Relaxed point defects in La5Zr3N8 (R-3m)

Each is one defect in a periodic cell, named by the atoms that it adds and removes. Nearby atoms may have rearranged, and its site needn't be the most stable one. Unless it was free, the lattice is the bulk crystal's, which may come from another functional.

One N vacancy (La20N31Zr12, net moment 1.3 μB), relaxed in r2SCAN:
63
Lattice="-6.9891 -4.0352 5.8852 0 8.0703 5.8852 -6.9891 4.0352 -5.8852" pbc="T T T"
La -3.489 1.997 -2.9
La -8.733 5.04 -2.938
La -5.258 5.052 -2.912
N -12.066 1.047 -1.252
N -10.435 3.873 -1.252
N -3.499 3.881 -1.253
N -8.611 7.146 -1.267
N -7 9.937 -1.267
N -5.118 1.085 -1.23
N -1.884 1.085 -1.247
N -7.005 4.042 -1.229
N -5.382 7.142 -1.246
Zr -3.501 0.03 0.006
La -0.035 0.014 -0.01
Zr -12.147 2.978 0.018
Zr -5.23 3.034 0.014
Zr -6.962 6.118 -0.012
Zr -5.285 9.023 -0.012
Zr -8.654 3.239 0.095
N -10.475 2.012 1.228
N -7.011 2.186 1.237
N -6.981 8.066 1.224
N -3.504 2.013 1.264
N -8.609 4.974 1.26
N -5.345 4.977 1.271
La -8.768 1.027 2.896
La -3.496 4.031 2.939
La -8.717 7.001 2.865
La -12.226 7.061 2.947
La -6.928 10.102 2.865
La -6.996 -2 2.953
La -5.26 1.006 2.953
La -10.498 4.045 2.973
La -6.968 4.04 2.986
La -5.245 7.063 2.952
N -7.013 0.014 4.614
N -8.605 3.108 4.632
N -5.376 3.107 4.638
N -3.497 6.054 4.627
N -6.993 5.907 4.655
N -10.497 6.063 4.656
Zr -8.714 -0.991 5.874
La -10.474 2.012 5.874
Zr -6.994 1.989 5.874
La -3.524 2.041 5.875
Zr -8.738 5.03 5.899
Zr -5.271 5.035 5.891
Zr -1.764 5.054 5.861
La -6.985 8.068 5.863
Zr -10.627 7.893 5.98
N -6.975 -1.873 7.131
N -8.604 0.932 7.137
N -5.36 0.925 7.131
N -6.99 4.046 7.149
N -12.107 6.986 7.145
N -8.893 6.996 7.123
N -10.478 4.158 7.156
N -3.495 4.188 7.151
N -5.149 7.008 7.163
N -1.88 6.985 7.151
La -6.982 -0.004 8.801
La -8.733 3.03 8.824
La -3.494 6.053 8.778
